Relaxed structures from a DFT study of an adlayer of TiCp on Al-terminated Al3Ti(110)

They can include metastable forms and reference structures, such as a clean host or a free molecule. Learned potentials proposed many of the starting structures, and made any amorphous part.

A slab (Al88C10H10Ti26, net moment 1.4 μB), relaxed in rev-vdW-DF2 with the first 64 atoms held:
134
Lattice="13.8447 0 0 -3.1364 13.4847 0 0 0 27.5" pbc="T T F"
Al 2.4 0.843 6
Al 9.322 0.843 6
Al 0.277 2.528 6
Al 7.2 2.528 6
Al 5.077 4.214 6
Al 11.999 4.214 6
Al 2.954 5.9 6
Al 9.877 5.9 6
Al 0.832 7.585 6
Al 7.754 7.585 6
Al -1.291 9.271 6
Al 5.631 9.271 6
Al 3.509 10.956 6
Al 10.431 10.956 6
Al 1.386 12.642 6
Al 8.309 12.642 6
Al 0 0 7.355
Ti 6.922 0 7.355
Al 4.8 1.686 7.355
Ti 11.722 1.686 7.355
Ti 2.677 3.371 7.355
Al 9.599 3.371 7.355
Al 0.554 5.057 7.355
Ti 7.477 5.057 7.355
Ti -1.568 6.742 7.355
Al 5.354 6.742 7.355
Ti 3.232 8.428 7.355
Al 10.154 8.428 7.355
Al 1.109 10.114 7.355
Ti 8.031 10.114 7.355
Ti -1.014 11.799 7.355
Al 5.909 11.799 7.355
Al 2.4 0.843 8.71
Al 9.322 0.843 8.71
Al 0.277 2.528 8.71
Al 7.2 2.528 8.71
Al 5.077 4.214 8.71
Al 11.999 4.214 8.71
Al 2.954 5.9 8.71
Al 9.877 5.9 8.71
Al 0.832 7.585 8.71
Al 7.754 7.585 8.71
Al -1.291 9.271 8.71
Al 5.631 9.271 8.71
Al 3.509 10.956 8.71
Al 10.431 10.956 8.71
Al 1.386 12.642 8.71
Al 8.309 12.642 8.71
Ti 0 0 10.066
Al 6.922 0 10.066
Ti 4.8 1.686 10.066
Al 11.722 1.686 10.066
Al 2.677 3.371 10.066
Ti 9.599 3.371 10.066
Ti 0.554 5.057 10.066
Al 7.477 5.057 10.066
Al -1.568 6.742 10.066
Ti 5.354 6.742 10.066
Al 3.232 8.428 10.066
Ti 10.154 8.428 10.066
Ti 1.109 10.114 10.066
Al 8.031 10.114 10.066
Al -1.014 11.799 10.066
Ti 5.909 11.799 10.066
Al 2.381 0.829 11.432
Al 9.323 0.846 11.405
Al 0.274 2.523 11.411
Al 7.219 2.542 11.427
Al 5.088 4.237 11.419
Al 11.998 4.213 11.411
Al 2.954 5.899 11.403
Al 9.877 5.9 11.405
Al 0.821 7.562 11.419
Al 7.756 7.587 11.411
Al -1.311 9.257 11.427
Al 5.635 9.276 11.411
Al 3.528 10.97 11.432
Al 10.431 10.953 11.405
Al 8.309 12.642 11.418
Al 1.386 12.642 11.459
Al 4.8 1.684 12.712
Al 1.109 10.115 12.712
Ti 6.91 0.028 12.806
Ti 11.722 1.683 12.783
Ti 2.694 3.36 12.815
Ti 7.487 5.076 12.758
Ti 12.267 6.723 12.758
Ti 3.214 8.439 12.814
Ti 8.031 10.116 12.783
Ti -1.001 11.771 12.807
Al 0.026 0.005 12.984
Al 9.584 3.365 12.978
Al 0.559 5.059 12.978
Al 5.35 6.74 12.978
Al 10.17 8.434 12.978
Al 5.883 11.794 12.984
Al 9.336 0.841 14.049
Al 2.954 5.9 14.034
Al 10.417 10.958 14.049
Al 2.442 0.864 14.112
Al 0.262 2.525 14.053
Al 7.171 2.533 14.105
Al 5.087 4.205 14.081
Al 11.997 4.213 14.058
Al 9.877 5.9 14.053
Al 0.822 7.594 14.081
Al 7.756 7.586 14.058
Al -1.263 9.266 14.106
Al 5.646 9.274 14.053
Al 3.467 10.935 14.112
Al 8.309 12.642 14.062
Al 1.386 12.642 14.196
Ti 4.792 1.771 15.352
Ti 1.117 10.028 15.352
H 3.113 8.507 17.14
H 2.806 3.29 17.151
H 5.344 4.203 17.2
H 0.578 7.586 17.192
C 3.701 2.684 17.271
C 5.036 3.162 17.259
C 0.882 8.628 17.254
C 2.216 9.111 17.265
C 3.733 1.272 17.405
C 5.906 2.04 17.387
H 6.991 2.074 17.444
H -1.075 9.709 17.449
C 0.01 9.747 17.389
C 2.18 10.521 17.406
H 2.863 0.623 17.456
C 5.098 0.871 17.477
C 0.814 10.918 17.483
H 3.049 11.173 17.457
H 0.445 11.932 17.608
H 2.328 13.34 17.596

A slab (Al88C10H10Ti26), relaxed in rev-vdW-DF2 with the first 64 atoms held:
134
Lattice="13.8447 0 0 -3.1364 13.4847 0 0 0 27.5" pbc="T T F"
Al 2.4 0.843 6
Al 9.322 0.843 6
Al 0.277 2.528 6
Al 7.2 2.528 6
Al 5.077 4.214 6
Al 11.999 4.214 6
Al 2.954 5.9 6
Al 9.877 5.9 6
Al 0.832 7.585 6
Al 7.754 7.585 6
Al -1.291 9.271 6
Al 5.631 9.271 6
Al 3.509 10.956 6
Al 10.431 10.956 6
Al 1.386 12.642 6
Al 8.309 12.642 6
Al 0 0 7.355
Ti 6.922 0 7.355
Al 4.8 1.686 7.355
Ti 11.722 1.686 7.355
Ti 2.677 3.371 7.355
Al 9.599 3.371 7.355
Al 0.554 5.057 7.355
Ti 7.477 5.057 7.355
Ti -1.568 6.742 7.355
Al 5.354 6.742 7.355
Ti 3.232 8.428 7.355
Al 10.154 8.428 7.355
Al 1.109 10.114 7.355
Ti 8.031 10.114 7.355
Ti -1.014 11.799 7.355
Al 5.909 11.799 7.355
Al 2.4 0.843 8.71
Al 9.322 0.843 8.71
Al 0.277 2.528 8.71
Al 7.2 2.528 8.71
Al 5.077 4.214 8.71
Al 11.999 4.214 8.71
Al 2.954 5.9 8.71
Al 9.877 5.9 8.71
Al 0.832 7.585 8.71
Al 7.754 7.585 8.71
Al -1.291 9.271 8.71
Al 5.631 9.271 8.71
Al 3.509 10.956 8.71
Al 10.431 10.956 8.71
Al 1.386 12.642 8.71
Al 8.309 12.642 8.71
Ti 0 0 10.066
Al 6.922 0 10.066
Ti 4.8 1.686 10.066
Al 11.722 1.686 10.066
Al 2.677 3.371 10.066
Ti 9.599 3.371 10.066
Ti 0.554 5.057 10.066
Al 7.477 5.057 10.066
Al -1.568 6.742 10.066
Ti 5.354 6.742 10.066
Al 3.232 8.428 10.066
Ti 10.154 8.428 10.066
Ti 1.109 10.114 10.066
Al 8.031 10.114 10.066
Al -1.014 11.799 10.066
Ti 5.909 11.799 10.066
Al 2.381 0.828 11.431
Al 9.325 0.839 11.403
Al 0.267 2.507 11.432
Al 7.219 2.541 11.431
Al 5.087 4.236 11.432
Al 11.98 4.201 11.43
Al 2.973 5.914 11.431
Al 9.874 5.903 11.403
Al 0.839 7.607 11.428
Al 7.758 7.587 11.411
Al -1.295 9.273 11.403
Al 5.632 9.275 11.411
Al 3.513 10.954 11.403
Al 10.431 10.952 11.411
Al 1.378 12.62 11.429
Al 8.304 12.641 11.411
Al 4.796 1.69 12.699
Al 0.558 5.053 12.699
Ti 6.908 0.011 12.814
Ti 11.713 1.675 12.762
Ti 7.485 5.068 12.762
Ti -1.554 6.731 12.814
Ti 3.24 8.439 12.762
Ti 8.031 10.114 12.785
Ti -1.022 11.789 12.762
Ti 2.677 3.371 12.854
Al 0.023 0.03 12.999
Al 9.599 3.371 12.996
Al 5.331 6.713 12.999
Al 10.157 8.425 12.969
Al 1.109 10.114 12.997
Al 5.905 11.802 12.969
Al 9.34 0.845 14.044
Al 9.859 5.897 14.044
Al -1.293 9.287 14.044
Al 3.511 10.94 14.044
Al 2.438 0.828 14.111
Al 7.171 2.512 14.108
Al 0.257 2.564 14.114
Al 5.097 4.178 14.114
Al 12.027 4.23 14.108
Al 2.916 5.915 14.11
Al 0.823 7.557 14.103
Al 7.748 7.586 14.057
Al 5.633 9.265 14.056
Al 10.429 10.962 14.056
Al 8.315 12.641 14.057
Al 1.394 12.67 14.104
Ti 4.806 1.67 15.339
Ti 0.549 5.073 15.34
H 6.964 0.477 17.182
H 12.228 6.261 17.178
H 0.787 7.484 17.247
H 1.421 12.746 17.249
C 4.734 0.334 17.274
C 6.002 0.974 17.279
C -0.652 5.768 17.277
C 0.614 6.412 17.273
H 2.661 1.171 17.442
C 3.732 1.346 17.377
C 5.795 2.372 17.387
C 4.394 2.606 17.445
H 6.57 3.134 17.418
H 12.631 3.606 17.419
C 0.961 4.141 17.448
C -0.441 4.37 17.388
C 1.619 5.403 17.38
H 2.689 5.581 17.446
H 1.441 3.17 17.535
H 3.916 3.578 17.529

A slab (Al88C15H15Ti27, net moment 2.3 μB), relaxed in rev-vdW-DF2 with the first 64 atoms held:
145
Lattice="13.8447 0 0 -3.1364 13.4847 0 0 0 27.5" pbc="T T F"
Al 2.4 0.843 6
Al 9.322 0.843 6
Al 0.277 2.528 6
Al 7.2 2.528 6
Al 5.077 4.214 6
Al 11.999 4.214 6
Al 2.954 5.9 6
Al 9.877 5.9 6
Al 0.832 7.585 6
Al 7.754 7.585 6
Al -1.291 9.271 6
Al 5.631 9.271 6
Al 3.509 10.956 6
Al 10.431 10.956 6
Al 1.386 12.642 6
Al 8.309 12.642 6
Al 0 0 7.355
Ti 6.922 0 7.355
Al 4.8 1.686 7.355
Ti 11.722 1.686 7.355
Ti 2.677 3.371 7.355
Al 9.599 3.371 7.355
Al 0.554 5.057 7.355
Ti 7.477 5.057 7.355
Ti -1.568 6.742 7.355
Al 5.354 6.742 7.355
Ti 3.232 8.428 7.355
Al 10.154 8.428 7.355
Al 1.109 10.114 7.355
Ti 8.031 10.114 7.355
Ti -1.014 11.799 7.355
Al 5.909 11.799 7.355
Al 2.4 0.843 8.71
Al 9.322 0.843 8.71
Al 0.277 2.528 8.71
Al 7.2 2.528 8.71
Al 5.077 4.214 8.71
Al 11.999 4.214 8.71
Al 2.954 5.9 8.71
Al 9.877 5.9 8.71
Al 0.832 7.585 8.71
Al 7.754 7.585 8.71
Al -1.291 9.271 8.71
Al 5.631 9.271 8.71
Al 3.509 10.956 8.71
Al 10.431 10.956 8.71
Al 1.386 12.642 8.71
Al 8.309 12.642 8.71
Ti 0 0 10.066
Al 6.922 0 10.066
Ti 4.8 1.686 10.066
Al 11.722 1.686 10.066
Al 2.677 3.371 10.066
Ti 9.599 3.371 10.066
Ti 0.554 5.057 10.066
Al 7.477 5.057 10.066
Al -1.568 6.742 10.066
Ti 5.354 6.742 10.066
Al 3.232 8.428 10.066
Ti 10.154 8.428 10.066
Ti 1.109 10.114 10.066
Al 8.031 10.114 10.066
Al -1.014 11.799 10.066
Ti 5.909 11.799 10.066
Al 9.317 0.849 11.405
Al 0.284 2.543 11.398
Al 7.196 2.526 11.411
Al 5.068 4.192 11.428
Al 11.993 4.217 11.402
Al 2.942 5.883 11.425
Al 9.878 5.904 11.411
Al 0.835 7.576 11.391
Al 7.773 7.6 11.428
Al -1.291 9.265 11.398
Al 5.644 9.286 11.425
Al 3.519 10.956 11.396
Al 1.392 12.643 11.416
Al 8.293 12.633 11.412
Al 2.416 0.853 11.474
Al 10.424 10.937 11.475
Al 5.359 6.739 12.699
Ti -1.009 11.788 12.737
Al 10.703 13.478 12.739
Ti 11.727 1.684 12.79
Ti 2.675 3.361 12.755
Ti 7.463 5.067 12.823
Ti -1.558 6.755 12.779
Ti 3.252 8.413 12.818
Ti 8.039 10.119 12.759
Ti 3.777 13.474 12.781
Al 4.777 1.685 13.003
Al 9.596 3.371 12.974
Al 0.572 5.047 12.979
Al 10.144 8.447 13.006
Al 1.124 10.106 12.955
Al 5.922 11.786 12.978
Al 9.306 0.829 14.037
Al 0.288 2.489 14.045
Al 12.006 4.231 14.03
Al 0.834 7.557 14.014
Al 3.536 10.966 14.026
Al 7.199 2.506 14.051
Al 5.077 4.234 14.107
Al 2.992 5.894 14.102
Al 9.898 5.902 14.052
Al 7.732 7.581 14.108
Al -1.294 9.236 14.054
Al 5.644 9.238 14.103
Al 1.424 12.65 14.089
Al 8.342 12.653 14.076
Al 2.375 0.813 14.251
Al 10.439 11.002 14.259
Ti 5.362 6.739 15.342
Ti 13.828 0.053 15.458
Ti -0.875 11.659 15.473
H 1.62 9.888 16.088
H 11.38 1.816 16.251
C 0.8 10.358 16.629
C 12.219 1.329 16.741
H -0.06 2.933 16.743
H -0.745 8.733 16.685
C -0.343 1.902 16.949
C -0.464 9.763 16.895
C 12.24 0.007 17.247
C 0.801 11.662 17.188
H 1.636 12.359 17.184
C 5.147 7.925 17.343
H 8.268 12.795 17.253
H 4.404 4.655 17.407
H 7.05 5.166 17.358
C 4.864 5.639 17.384
C 6.256 5.91 17.382
C 4.174 6.885 17.358
H 3.096 7.019 17.367
C 6.437 7.318 17.359
H 7.39 7.841 17.376
H 4.941 8.992 17.357
C 0.474 0.932 17.594
C -1.248 10.703 17.619
C -0.465 11.875 17.799
C 10.399 13.244 17.779
H 1.499 1.095 17.911
H -2.253 10.522 17.985
H 10.706 12.338 18.285
H -0.757 12.764 18.346

A slab (Al88C15H15Ti27, net moment 0.5 μB), relaxed in rev-vdW-DF2 with the first 64 atoms held:
145
Lattice="13.8447 0 0 -3.1364 13.4847 0 0 0 27.5" pbc="T T F"
Al 2.4 0.843 6
Al 9.322 0.843 6
Al 0.277 2.528 6
Al 7.2 2.528 6
Al 5.077 4.214 6
Al 11.999 4.214 6
Al 2.954 5.9 6
Al 9.877 5.9 6
Al 0.832 7.585 6
Al 7.754 7.585 6
Al -1.291 9.271 6
Al 5.631 9.271 6
Al 3.509 10.956 6
Al 10.431 10.956 6
Al 1.386 12.642 6
Al 8.309 12.642 6
Al 0 0 7.355
Ti 6.922 0 7.355
Al 4.8 1.686 7.355
Ti 11.722 1.686 7.355
Ti 2.677 3.371 7.355
Al 9.599 3.371 7.355
Al 0.554 5.057 7.355
Ti 7.477 5.057 7.355
Ti -1.568 6.742 7.355
Al 5.354 6.742 7.355
Ti 3.232 8.428 7.355
Al 10.154 8.428 7.355
Al 1.109 10.114 7.355
Ti 8.031 10.114 7.355
Ti -1.014 11.799 7.355
Al 5.909 11.799 7.355
Al 2.4 0.843 8.71
Al 9.322 0.843 8.71
Al 0.277 2.528 8.71
Al 7.2 2.528 8.71
Al 5.077 4.214 8.71
Al 11.999 4.214 8.71
Al 2.954 5.9 8.71
Al 9.877 5.9 8.71
Al 0.832 7.585 8.71
Al 7.754 7.585 8.71
Al -1.291 9.271 8.71
Al 5.631 9.271 8.71
Al 3.509 10.956 8.71
Al 10.431 10.956 8.71
Al 1.386 12.642 8.71
Al 8.309 12.642 8.71
Ti 0 0 10.066
Al 6.922 0 10.066
Ti 4.8 1.686 10.066
Al 11.722 1.686 10.066
Al 2.677 3.371 10.066
Ti 9.599 3.371 10.066
Ti 0.554 5.057 10.066
Al 7.477 5.057 10.066
Al -1.568 6.742 10.066
Ti 5.354 6.742 10.066
Al 3.232 8.428 10.066
Ti 10.154 8.428 10.066
Ti 1.109 10.114 10.066
Al 8.031 10.114 10.066
Al -1.014 11.799 10.066
Ti 5.909 11.799 10.066
Al 2.404 0.84 11.405
Al 9.33 0.863 11.423
Al 0.27 2.508 11.421
Al 7.196 2.531 11.405
Al 5.08 4.21 11.405
Al 11.987 4.2 11.429
Al 2.972 5.912 11.422
Al 9.869 5.879 11.428
Al 0.842 7.6 11.429
Al 7.736 7.572 11.429
Al -1.273 9.283 11.429
Al 5.621 9.255 11.428
Al 3.491 10.944 11.422
Al 10.439 10.977 11.43
Al 1.383 12.645 11.405
Al 8.321 12.655 11.428
Ti 11.723 1.685 12.748
Al 0.554 5.058 12.7
Ti 3.232 8.428 12.749
Al 10.154 8.427 12.697
Al 5.911 11.798 12.7
Ti 2.666 3.38 12.815
Ti 7.471 5.049 12.762
Ti -1.008 11.806 12.763
Ti 3.798 13.475 12.816
Ti -1.563 6.738 12.851
Ti 8.028 10.116 12.853
Al 4.8 1.686 12.976
Al 9.62 3.385 13.009
Al 5.364 6.765 13.009
Al 1.099 10.091 13.012
Al 10.689 13.47 13.01
Al 2.398 0.827 14.043
Al 7.203 2.545 14.043
Al 5.093 4.221 14.042
Al 1.372 12.636 14.043
Al 9.316 0.816 14.095
Al 0.284 2.553 14.092
Al 12.04 4.198 14.113
Al 2.93 5.887 14.094
Al 9.869 5.936 14.104
Al 0.854 7.548 14.113
Al 7.788 7.583 14.106
Al -1.328 9.27 14.104
Al 5.607 9.306 14.111
Al 10.441 10.925 14.106
Al 3.531 10.969 14.094
Al 8.268 12.655 14.111
Ti 0.582 5.028 15.347
Ti 10.151 8.436 15.34
Ti 5.879 11.817 15.345
H 2.813 3.696 17.012
H 7.213 0.166 17.052
H 0.373 2.564 17.201
C 0.59 3.628 17.247
C 1.878 4.222 17.189
H 3.565 11.01 17.227
C 4.814 12.868 17.212
C 1.73 5.623 17.348
H 11.425 6.489 17.302
C 10.844 7.404 17.343
C 11.365 8.729 17.311
H -1.43 9.01 17.311
C 10.258 9.631 17.343
C 4.547 11.475 17.263
C 6.212 13.059 17.349
H 9.867 0.53 17.356
C -0.365 4.67 17.445
H 2.534 6.355 17.355
H 8.743 6.64 17.429
C 9.429 7.483 17.4
C 9.068 8.854 17.395
H 8.053 9.239 17.4
H 10.322 10.716 17.369
C 5.79 10.796 17.435
C 0.345 5.905 17.504
C 6.82 11.78 17.485
H 12.411 4.527 17.576
H 5.909 9.722 17.551
H 7.883 11.596 17.619
H -0.087 6.89 17.658

A slab (Al88C15H15Ti27, net moment 2.7 μB), relaxed in rev-vdW-DF2 with the first 64 atoms held:
145
Lattice="13.8447 0 0 -3.1364 13.4847 0 0 0 27.5" pbc="T T F"
Al 2.4 0.843 6
Al 9.322 0.843 6
Al 0.277 2.528 6
Al 7.2 2.528 6
Al 5.077 4.214 6
Al 11.999 4.214 6
Al 2.954 5.9 6
Al 9.877 5.9 6
Al 0.832 7.585 6
Al 7.754 7.585 6
Al -1.291 9.271 6
Al 5.631 9.271 6
Al 3.509 10.956 6
Al 10.431 10.956 6
Al 1.386 12.642 6
Al 8.309 12.642 6
Al 0 0 7.355
Ti 6.922 0 7.355
Al 4.8 1.686 7.355
Ti 11.722 1.686 7.355
Ti 2.677 3.371 7.355
Al 9.599 3.371 7.355
Al 0.554 5.057 7.355
Ti 7.477 5.057 7.355
Ti -1.568 6.742 7.355
Al 5.354 6.742 7.355
Ti 3.232 8.428 7.355
Al 10.154 8.428 7.355
Al 1.109 10.114 7.355
Ti 8.031 10.114 7.355
Ti -1.014 11.799 7.355
Al 5.909 11.799 7.355
Al 2.4 0.843 8.71
Al 9.322 0.843 8.71
Al 0.277 2.528 8.71
Al 7.2 2.528 8.71
Al 5.077 4.214 8.71
Al 11.999 4.214 8.71
Al 2.954 5.9 8.71
Al 9.877 5.9 8.71
Al 0.832 7.585 8.71
Al 7.754 7.585 8.71
Al -1.291 9.271 8.71
Al 5.631 9.271 8.71
Al 3.509 10.956 8.71
Al 10.431 10.956 8.71
Al 1.386 12.642 8.71
Al 8.309 12.642 8.71
Ti 0 0 10.066
Al 6.922 0 10.066
Ti 4.8 1.686 10.066
Al 11.722 1.686 10.066
Al 2.677 3.371 10.066
Ti 9.599 3.371 10.066
Ti 0.554 5.057 10.066
Al 7.477 5.057 10.066
Al -1.568 6.742 10.066
Ti 5.354 6.742 10.066
Al 3.232 8.428 10.066
Ti 10.154 8.428 10.066
Ti 1.109 10.114 10.066
Al 8.031 10.114 10.066
Al -1.014 11.799 10.066
Ti 5.909 11.799 10.066
Al 2.396 0.847 11.407
Al 9.334 0.844 11.42
Al 0.28 2.525 11.412
Al 7.208 2.534 11.443
Al 12.006 4.208 11.39
Al 2.938 5.889 11.401
Al 9.882 5.899 11.383
Al 0.826 7.588 11.399
Al -1.295 9.269 11.418
Al 5.642 9.29 11.409
Al 3.495 10.95 11.383
Al 10.433 10.955 11.416
Al 1.377 12.636 11.414
Al 8.319 12.635 11.409
Al 5.07 4.2 11.481
Al 7.775 7.595 11.476
Ti 6.921 0 12.675
Ti 7.493 5.053 12.749
Al 5.363 6.746 12.74
Ti 11.722 1.675 12.789
Ti 2.682 3.359 12.778
Ti 12.266 6.725 12.777
Ti 3.24 8.425 12.777
Ti 8.035 10.123 12.78
Ti -1 11.802 12.788
Al 4.826 1.726 13.007
Al 9.601 3.35 12.956
Al 0.572 5.052 12.966
Al 10.136 8.424 12.998
Al 1.101 10.099 12.964
Al 5.914 11.799 12.994
Al -3.126 13.481 12.959
Al 12.031 4.199 14.012
Al 2.997 5.899 14.048
Al 9.907 5.905 14.027
Al 0.809 7.565 14.029
Al 3.494 10.898 14.03
Al 2.406 0.847 14.057
Al 9.372 0.837 14.123
Al 0.29 2.523 14.06
Al 5.631 9.226 14.066
Al -1.288 9.259 14.067
Al 10.448 10.948 14.068
Al 1.372 12.63 14.088
Al 8.34 12.632 14.064
Al 7.226 2.507 14.185
Al 7.714 7.593 14.244
Al 5.116 4.266 14.272
Ti 3.85 13.335 15.284
Ti 7.652 5.073 15.508
Ti 5.301 6.774 15.462
H 10.063 3.245 16.196
H 2.892 8.6 16.197
H 10.614 5.89 16.455
C 9.44 3.987 16.695
C 3.617 7.981 16.718
C 9.693 5.39 16.756
H 2.569 6.003 16.825
C 3.464 6.598 17
H 3.252 10.771 16.993
H 5.307 9.391 17.136
C 3.53 11.816 17.092
H 5.773 11.763 17.116
C 4.894 8.387 17.179
C 4.849 12.33 17.213
C 2.62 12.906 17.243
H 1.536 12.835 17.258
C 7.902 0.241 17.442
C 8.235 3.736 17.389
C 6.522 0.601 17.457
H 7.77 2.771 17.532
C 8.634 5.998 17.487
H 8.752 0.901 17.59
H 6.106 1.593 17.62
C 4.649 6.146 17.643
H 8.566 7.056 17.722
C 5.532 7.256 17.756
C 7.738 4.972 17.88
H 4.81 5.137 18.01
H 6.499 7.272 18.244
H 6.85 5.089 18.49

A slab (Al88C15H15Ti27, net moment 2.9 μB), relaxed in rev-vdW-DF2 with the first 64 atoms held:
145
Lattice="13.8447 0 0 -3.1364 13.4847 0 0 0 27.5" pbc="T T F"
Al 2.4 0.843 6
Al 9.322 0.843 6
Al 0.277 2.528 6
Al 7.2 2.528 6
Al 5.077 4.214 6
Al 11.999 4.214 6
Al 2.954 5.9 6
Al 9.877 5.9 6
Al 0.832 7.585 6
Al 7.754 7.585 6
Al -1.291 9.271 6
Al 5.631 9.271 6
Al 3.509 10.956 6
Al 10.431 10.956 6
Al 1.386 12.642 6
Al 8.309 12.642 6
Al 0 0 7.355
Ti 6.922 0 7.355
Al 4.8 1.686 7.355
Ti 11.722 1.686 7.355
Ti 2.677 3.371 7.355
Al 9.599 3.371 7.355
Al 0.554 5.057 7.355
Ti 7.477 5.057 7.355
Ti -1.568 6.742 7.355
Al 5.354 6.742 7.355
Ti 3.232 8.428 7.355
Al 10.154 8.428 7.355
Al 1.109 10.114 7.355
Ti 8.031 10.114 7.355
Ti -1.014 11.799 7.355
Al 5.909 11.799 7.355
Al 2.4 0.843 8.71
Al 9.322 0.843 8.71
Al 0.277 2.528 8.71
Al 7.2 2.528 8.71
Al 5.077 4.214 8.71
Al 11.999 4.214 8.71
Al 2.954 5.9 8.71
Al 9.877 5.9 8.71
Al 0.832 7.585 8.71
Al 7.754 7.585 8.71
Al -1.291 9.271 8.71
Al 5.631 9.271 8.71
Al 3.509 10.956 8.71
Al 10.431 10.956 8.71
Al 1.386 12.642 8.71
Al 8.309 12.642 8.71
Ti 0 0 10.066
Al 6.922 0 10.066
Ti 4.8 1.686 10.066
Al 11.722 1.686 10.066
Al 2.677 3.371 10.066
Ti 9.599 3.371 10.066
Ti 0.554 5.057 10.066
Al 7.477 5.057 10.066
Al -1.568 6.742 10.066
Ti 5.354 6.742 10.066
Al 3.232 8.428 10.066
Ti 10.154 8.428 10.066
Ti 1.109 10.114 10.066
Al 8.031 10.114 10.066
Al -1.014 11.799 10.066
Ti 5.909 11.799 10.066
Al 9.323 0.843 11.399
Al 0.288 2.547 11.403
Al 7.187 2.515 11.416
Al 5.067 4.202 11.416
Al 12 4.213 11.396
Al 2.954 5.899 11.408
Al 9.886 5.915 11.415
Al 0.835 7.578 11.399
Al 7.763 7.598 11.416
Al -1.294 9.264 11.398
Al 5.631 9.271 11.408
Al 3.517 10.956 11.403
Al 1.392 12.646 11.416
Al 8.29 12.628 11.418
Al 2.42 0.854 11.48
Al 10.423 10.933 11.481
Ti 7.481 5.056 12.663
Ti -1.009 11.788 12.738
Al 10.705 13.477 12.741
Ti 11.726 1.685 12.793
Ti 2.696 3.381 12.778
Ti -1.563 6.747 12.785
Ti 3.238 8.423 12.792
Ti 8.025 10.094 12.784
Ti 3.784 13.48 12.787
Al 4.774 1.665 12.988
Al 9.597 3.37 12.992
Al 0.565 5.044 12.958
Al 5.361 6.737 12.975
Al 10.161 8.454 12.995
Al 1.121 10.11 12.955
Al 5.922 11.792 12.957
Al 9.312 0.807 14.035
Al 0.297 2.485 14.048
Al 12.028 4.228 14.027
Al 0.844 7.56 14.03
Al 3.535 10.956 14.043
Al 7.186 2.469 14.104
Al 5.059 4.186 14.106
Al 2.951 5.889 14.06
Al 9.93 5.922 14.103
Al 7.772 7.607 14.107
Al -1.29 9.231 14.056
Al 5.639 9.278 14.062
Al 1.43 12.648 14.093
Al 8.349 12.646 14.079
Al 2.38 0.811 14.257
Al 10.442 10.997 14.262
Ti 7.527 5.017 15.262
Ti 13.829 0.052 15.46
Ti -0.88 11.663 15.476
H 1.607 9.889 16.11
H 11.381 1.821 16.222
C 0.783 10.362 16.642
C 12.213 1.336 16.727
H -0.062 2.937 16.738
H -0.763 8.738 16.69
C -0.351 1.907 16.945
C -0.484 9.768 16.901
C 12.225 0.015 17.237
C 0.782 11.666 17.2
H 1.618 12.361 17.202
H 8.252 12.804 17.237
H 8.998 3.2 17.273
C 6.902 3.982 17.323
C 8.319 4.051 17.289
C 6.396 5.311 17.313
C 8.698 5.42 17.263
H 5.346 5.594 17.336
H 9.716 5.801 17.289
C 7.504 6.205 17.278
H 7.451 7.29 17.319
H 6.307 3.072 17.357
C 0.458 0.937 17.599
C -1.27 10.71 17.62
C -0.488 11.881 17.804
C 10.379 13.251 17.781
H 1.48 1.099 17.925
H -2.279 10.53 17.98
H 10.679 12.345 18.292
H -0.781 12.77 18.35
